Relaxed crystal structures

K4BN2Cl (P63/mmc), relaxed in r2SCAN:
{"group": "P6_3/mmc", "cell": {"a": 4.834, "c": 22.278}, "sites": [["K", "4e", 0, 0, 0.1724], ["K", "4f", "1/3", "2/3", 0.0482], ["B", "2a", 0, 0, 0], ["N", "4e", 0, 0, 0.0603], ["Cl", "2c", "1/3", "2/3", 0.25]]}

K4BN2Cl (Cmmm), relaxed in r2SCAN:
{"group": "Cmmm", "cell": {"a": 5.706, "b": 11.472, "c": 5.53}, "sites": [["B", "2a", 0, 0, 0], ["N", "4i", 0, 0.118, 0], ["K", "4i", 0, 0.355, 0], ["K", "4j", 0, 0.1357, 0.5], ["Cl", "2c", 0.5, 0, 0.5]]}

K3BN2 (P21/c), no spin, relaxed in r2SCAN:
{"group": "P2_1/c", "cell": {"a": 6.444, "b": 8.634, "c": 8.966, "beta": 110.91}, "sites": [["K", "4e", 0.2541, 0.4608, 0.4927], ["K", "4e", 0.2414, 0.0308, 0.3824], ["K", "4e", 0.7506, 0.2028, 0.3142], ["B", "4e", 0.2134, 0.3228, 0.1786], ["N", "4e", 0.4044, 0.4051, 0.2258], ["N", "4e", 0.0229, 0.2398, 0.1318]]}

K4BN2Cl (P21/c), relaxed in r2SCAN:
{"group": "P2_1/n", "cell": {"a": 7.551, "b": 9.21, "c": 11.151, "beta": 93.3}, "sites": [["B", "4e", 0.2564, 0.1336, 0.1309], ["N", "4e", 0.2526, 0.1583, 0.2497], ["N", "4e", 0.2674, 0.1119, 0.0123], ["Cl", "4e", 0.2359, 0.0904, 0.6261], ["K", "4e", 0.1586, 0.4241, 0.1155], ["K", "4e", 0.12, 0.4169, 0.6412], ["K", "4e", 0.0456, 0.8724, 0.1274], ["K", "4e", 0.0193, 0.7969, 0.611]]}

K4BN2Cl (P21), relaxed in r2SCAN:
{"group": "P2_1", "cell": {"a": 6.28, "b": 8.813, "c": 33.807, "beta": 84.02}, "sites": [["B", "2a", 0.256, 0.3228, 0.9817], ["N", "2a", 0.4137, 0.4117, 0.9934], ["N", "2a", 0.0972, 0.2345, 0.9704], ["K", "2a", 0.099, 0.4578, 0.0602], ["K", "2a", 0.1504, 0.0295, 0.0325], ["K", "2a", 0.7007, 0.2072, 0.0161], ["B", "2a", 0.9352, 0.1787, 0.1067], ["N", "2a", 0.0967, 0.0932, 0.1181], ["N", "2a", 0.7728, 0.264, 0.0955], ["K", "2a", 0.7709, 0.0436, 0.1844], ["K", "2a", 0.8387, 0.4745, 0.1548], ["K", "2a", 0.3798, 0.2938, 0.1449], ["B", "2a", 0.4196, 0.6773, 0.143], ["N", "2a", 0.2583, 0.5861, 0.134], ["N", "2a", 0.5822, 0.7687, 0.1511], ["K", "2a", 0.5797, 0.5415, 0.0656], ["K", "2a", 0.5268, 0.9776, 0.0915], ["K", "2a", 0.9815, 0.7973, 0.1082], ["B", "2a", 0.5938, 0.3085, 0.2318], ["N", "2a", 0.7612, 0.4026, 0.2348], ["N", "2a", 0.4306, 0.2116, 0.2275], ["K", "2a", 0.5525, 0.5312, 0.3036], ["K", "2a", 0.5397, -0.0088, 0.29], ["K", "2a", 0.0293, 0.1954, 0.2632], ["B", "2a", 0.0974, 0.8191, 0.2678], ["N", "2a", 0.9388, 0.9012, 0.2542], ["N", "2a", 0.2633, 0.7385, 0.2798], ["K", "2a", 0.2577, 0.9537, 0.1903], ["K", "2a", 0.1811, 0.5241, 0.2222], ["K", "2a", 0.657, 0.7057, 0.2264], ["K", "2a", 0.0849, 0.7707, 0.3567], ["K", "2a", 0.0594, 0.2673, 0.3734], ["Cl", "2a", 0.5644, 0.2614, 0.3652], ["Cl", "2a", 0.5827, 0.7681, 0.3713], ["K", "2a", 0.5367, 0.5197, 0.4337], ["K", "2a", 0.5369, 1.0136, 0.4336], ["Cl", "2a", 0.0381, 0.5187, 0.4324], ["Cl", "2a", 0.0378, 1.0171, 0.4329], ["K", "2a", 0.0014, 0.2676, 0.5012], ["Cl", "2a", 0.5028, 0.2667, 0.4988]]}

K4BN2Cl (P321), relaxed in r2SCAN:
{"group": "P321", "cell": {"a": 7.821, "c": 11.243}, "sites": [["B", "1a", 0, 0, 0], ["N", "2c", 0, 0, 0.1193], ["Cl", "1b", 0, 0, 0.5], ["B", "2d", "1/3", "2/3", 0.2445], ["N", "2d", "1/3", "2/3", 0.1251], ["N", "2d", "1/3", "2/3", 0.3647], ["Cl", "2d", "1/3", "2/3", 0.7104], ["K", "6g", 0.259, -0.0298, 0.2506], ["K", "3e", 0.6262, 0, 0], ["K", "3f", 0.5744, 0, 0.5]]}

K4BN2Cl (P-1), relaxed in r2SCAN:
{"group": "P-1", "cell": {"a": 4.311, "b": 8.419, "c": 6.564, "alpha": 63.98, "beta": 61.37, "gamma": 85.35}, "sites": [["B", "1a", 0, 0, 0], ["N", "2i", 0.9427, 0.9192, 0.2461], ["K", "2i", 0.3985, 0.1555, 0.2466], ["K", "2i", 0.3884, 0.705, 0.3585], ["Cl", "1c", 0, 0.5, 0]]}

K4BN2Cl (C2/m), relaxed in r2SCAN:
{"group": "C2/m", "cell": {"a": 8.69, "b": 7.387, "c": 5.508, "beta": 109.17}, "sites": [["K", "8j", 0.1687, 0.2182, 0.7116], ["B", "2a", 0, 0, 0], ["N", "4i", 0.1046, 0, 0.244], ["Cl", "2b", 0, 0.5, 0]]}

K4BN2Cl (Cmmm), no spin, relaxed in r2SCAN:
{"group": "Cmmm", "cell": {"a": 5.706, "b": 11.471, "c": 5.531}, "sites": [["K", "4i", 0, 0.355, 0], ["K", "4j", 0, 0.136, 0.5], ["B", "2a", 0, 0, 0], ["N", "4i", 0, 0.118, 0], ["Cl", "2c", 0.5, 0, 0.5]]}

K4BN2Cl (Fdd2), relaxed in r2SCAN:
{"group": "Fdd2", "cell": {"a": 11.788, "b": 14.99, "c": 9.638}, "sites": [["K", "16b", 0.007, 0.1343, 0], ["K", "16b", 0.0377, 0.121, 0.5613], ["B", "8a", 0, 0, 0.7932], ["N", "16b", 0.1091, 0.026, 0.7945], ["Cl", "8a", 0, 0, 0.2757]]}

K4BN2Cl (P21/c), relaxed in r2SCAN:
{"group": "P2_1/c", "cell": {"a": 9.948, "b": 10.107, "c": 7.681, "beta": 101.45}, "sites": [["B", "4e", 0.0339, 0.1264, 0.2828], ["N", "4e", -0.1016, 0.1406, 0.2768], ["N", "4e", 0.1712, 0.1156, 0.3016], ["K", "4e", 0.0704, 0.1292, 0.6433], ["K", "4e", 0.1626, 0.6191, 0.5855], ["K", "4e", 0.3373, 0.1739, 0.0621], ["K", "4e", 0.3109, 0.579, 0.0398], ["Cl", "4e", 0.5193, 0.1167, 0.7795]]}

K3BN2 (P63/mmc), no spin, relaxed in r2SCAN:
{"group": "P6_3/mmc", "cell": {"a": 4.823, "c": 12.464}, "sites": [["K", "2b", 0, 0, 0.25], ["K", "4f", "1/3", "2/3", 0.5771], ["B", "2c", "1/3", "2/3", 0.25], ["N", "4f", "1/3", "2/3", 0.142]]}

K4BN2Cl (Pm), relaxed in r2SCAN:
{"group": "Pm", "cell": {"a": 4.696, "b": 47.348, "c": 8.481, "beta": 90}, "sites": [["B", "1a", 0, 0, 0], ["B", "1a", 0.4998, 0, 0.5004], ["K", "1a", -0.0001, 0, 0.6703], ["K", "1a", 0.4999, 0, 0.1697], ["N", "2c", 0, 0.0284, 0.0014], ["N", "2c", 0.4998, 0.0284, 0.5018], ["K", "2c", -0.0003, 0.0455, 0.334], ["K", "2c", 0.5001, 0.0459, 0.8334], ["K", "2c", 0.0001, 0.0865, 0.0078], ["K", "2c", 0.4994, 0.086, 0.5053], ["N", "2c", -0.0008, 0.1032, 0.3408], ["N", "2c", 0.5005, 0.1039, 0.8366], ["B", "2c", 0.0001, 0.1316, 0.338], ["B", "2c", 0.4986, 0.1323, 0.841], ["K", "2c", -0.0008, 0.1313, 0.6703], ["K", "2c", 0.4997, 0.1326, 0.1692], ["N", "2c", 0.001, 0.16, 0.3318], ["N", "2c", 0.4964, 0.1608, 0.843], ["K", "2c", -0.0044, 0.1792, 0.0048], ["K", "2c", 0.5019, 0.1761, 0.5061], ["K", "2c", 0.0039, 0.2179, 0.331], ["K", "2c", 0.4938, 0.2185, 0.8343], ["N", "2c", -0.0098, 0.2391, -0.0038], ["N", "2c", 0.5086, 0.2325, 0.5032], ["B", "2c", 0.0071, 0.2676, -0.0019], ["B", "2c", 0.4855, 0.2608, 0.4988], ["K", "2c", -0.0087, 0.2609, 0.6672], ["K", "2c", 0.4994, 0.2655, 0.1686], ["N", "2c", 0.0267, 0.296, 0.0032], ["N", "2c", 0.4599, 0.2891, 0.4977], ["K", "2c", -0.043, 0.3082, 0.341], ["K", "2c", 0.5247, 0.3067, 0.818], ["K", "2c", 0.1182, 0.3584, 0.0271], ["K", "2c", 0.1572, 0.3712, 0.5337], ["Cl", "2c", 0.644, 0.3664, 0.2836], ["Cl", "2c", 0.6425, 0.3693, 0.7764], ["Cl", "2c", 0.1421, 0.4321, 0.0298], ["Cl", "2c", 0.1433, 0.4347, 0.5289], ["K", "2c", 0.643, 0.4332, 0.2744], ["K", "2c", 0.6427, 0.4345, 0.7846], ["K", "1b", 0.1427, 0.5, 0.0303], ["K", "1b", 0.1429, 0.5, 0.5283], ["Cl", "1b", 0.6429, 0.5, 0.2779], ["Cl", "1b", 0.6428, 0.5, 0.7806]]}

K4BN2Cl (Pmm2), relaxed in r2SCAN:
{"group": "Pmm2", "cell": {"a": 4.708, "b": 49.025, "c": 8.336}, "sites": [["K", "1a", 0, 0, 0], ["K", "1c", 0.5, 0, 0.4999], ["K", "2g", 0, 0.0444, 0.3351], ["K", "2g", 0, 0.0835, 0.6651], ["K", "2g", 0, 0.1279, 0.0009], ["K", "2g", 0, 0.172, 0.6645], ["K", "2g", 0, 0.2121, 0.346], ["K", "2g", 0, 0.2489, 0.0064], ["K", "2g", 0, 0.3088, 0.2352], ["K", "2g", 0, 0.3347, 0.6327], ["K", "2g", 0, 0.3945, 0.2896], ["K", "2g", 0, 0.4635, 0.9658], ["K", "2h", 0.5, 0.0443, 0.8354], ["K", "2h", 0.5, 0.0835, 0.165], ["K", "2h", 0.5, 0.1277, 0.4999], ["K", "2h", 0.5, 0.1719, 0.1657], ["K", "2h", 0.5, 0.2112, 0.8241], ["K", "2h", 0.5, 0.2631, 0.5025], ["K", "2h", 0.5, 0.3003, 0.8732], ["K", "2h", 0.5, 0.3947, 0.8124], ["K", "2h", 0.5, 0.4627, 0.4688], ["B", "1a", 0, 0, 0.6685], ["B", "1c", 0.5, 0, 0.1685], ["B", "2g", 0, 0.1279, 0.3327], ["B", "2g", 0, 0.2564, 0.6809], ["B", "2h", 0.5, 0.1278, 0.831], ["B", "2h", 0.5, 0.2543, 0.1713], ["N", "2g", 0, 0.0274, 0.6677], ["N", "2g", 0, 0.1005, 0.3318], ["N", "2g", 0, 0.1554, 0.3356], ["N", "2g", 0, 0.2291, 0.6699], ["N", "2g", 0, 0.2839, 0.6956], ["N", "2h", 0.5, 0.0274, 0.1677], ["N", "2h", 0.5, 0.1004, 0.8333], ["N", "2h", 0.5, 0.1553, 0.8298], ["N", "2h", 0.5, 0.2269, 0.1635], ["N", "2h", 0.5, 0.2817, 0.1748], ["Cl", "1b", 0, 0.5, 0.3017], ["Cl", "1d", 0.5, 0.5, 0.7986], ["Cl", "2g", 0, 0.3585, 0.9677], ["Cl", "2g", 0, 0.4279, 0.637], ["Cl", "2h", 0.5, 0.3617, 0.4663], ["Cl", "2h", 0.5, 0.4297, 0.1328]]}

K4BN2Cl (P21/m), relaxed in r2SCAN:
{"group": "P2_1/m", "cell": {"a": 9.229, "b": 4.492, "c": 9.359, "beta": 92.12}, "sites": [["K", "2e", 0.0012, 0.25, 0.3608], ["K", "2e", 0.3384, 0.25, 0.544], ["K", "2e", 0.5365, 0.25, 0.1705], ["K", "2e", 0.8369, 0.25, 0.9053], ["B", "2e", 0.6968, 0.25, 0.6503], ["N", "2e", 0.581, 0.25, 0.7337], ["N", "2e", 0.8177, 0.25, 0.5739], ["Cl", "2e", 0.1752, 0.25, 0.8688]]}

K4BN2Cl (Pm), no spin, relaxed in r2SCAN:
{"group": "Pm", "cell": {"a": 4.671, "b": 28.589, "c": 8.495, "beta": 89.99}, "sites": [["B", "1a", 0, 0, 0.336], ["B", "1a", 0.4969, 0, 0.8409], ["K", "1a", -0.002, 0, 0.669], ["K", "1a", 0.4991, 0, 0.1674], ["N", "2c", 0.0002, 0.0471, 0.3339], ["N", "2c", 0.4967, 0.0471, 0.8397], ["K", "2c", 0.9954, 0.0776, 0.0054], ["K", "2c", 0.5013, 0.0741, 0.5044], ["K", "2c", 0.0035, 0.1427, 0.3297], ["K", "2c", 0.4934, 0.1429, 0.8328], ["N", "2c", 0.99, 0.1765, 0.9951], ["N", "2c", 0.5083, 0.1677, 0.502], ["B", "2c", 0.0075, 0.2238, 0.9969], ["B", "2c", 0.4839, 0.2147, 0.4974], ["K", "2c", 0.9906, 0.2138, 0.6666], ["K", "2c", 0.4997, 0.2209, 0.1678], ["N", "2c", 0.0277, 0.2707, 0.0023], ["N", "2c", 0.4565, 0.2614, 0.4964], ["K", "2c", 0.9547, 0.292, 0.3384], ["K", "2c", 0.5258, 0.2893, 0.8179], ["K", "2c", 0.1314, 0.3761, 0.0266], ["K", "2c", 0.1717, 0.3946, 0.5316], ["Cl", "2c", 0.6561, 0.3892, 0.2804], ["Cl", "2c", 0.6558, 0.3923, 0.7758], ["Cl", "1b", 0.1539, 0.5, 0.0297], ["Cl", "1b", 0.1562, 0.5, 0.5288], ["K", "1b", 0.6555, 0.5, 0.2708], ["K", "1b", 0.6548, 0.5, 0.7883]]}

K4BN2Cl (C2/m), relaxed in r2SCAN:
{"group": "C2/m", "cell": {"a": 16.455, "b": 10.518, "c": 11.642, "beta": 110.74}, "sites": [["K", "4e", 0.25, 0.25, 0], ["K", "4g", 0, 0.2104, 0], ["K", "4i", 0.0655, 0, 0.3029], ["K", "4i", 0.169, 0, 0.6988], ["K", "4i", 0.2411, 0, 0.1944], ["K", "4i", 0.3999, 0, 0.8183], ["K", "8j", 0.0558, 0.2754, 0.7193], ["K", "8j", 0.1361, 0.2803, 0.498], ["B", "2c", 0, 0, 0.5], ["B", "8j", 0.1865, 0.2495, 0.2516], ["N", "4h", 0, 0.1278, 0.5], ["N", "8j", 0.1036, 0.2437, 0.2485], ["N", "8j", 0.2309, 0.2459, 0.7465], ["Cl", "2d", 0, 0.5, 0.5], ["Cl", "4i", 0.1105, 0, 0.9245], ["Cl", "4i", 0.3916, 0, 0.0795]]}
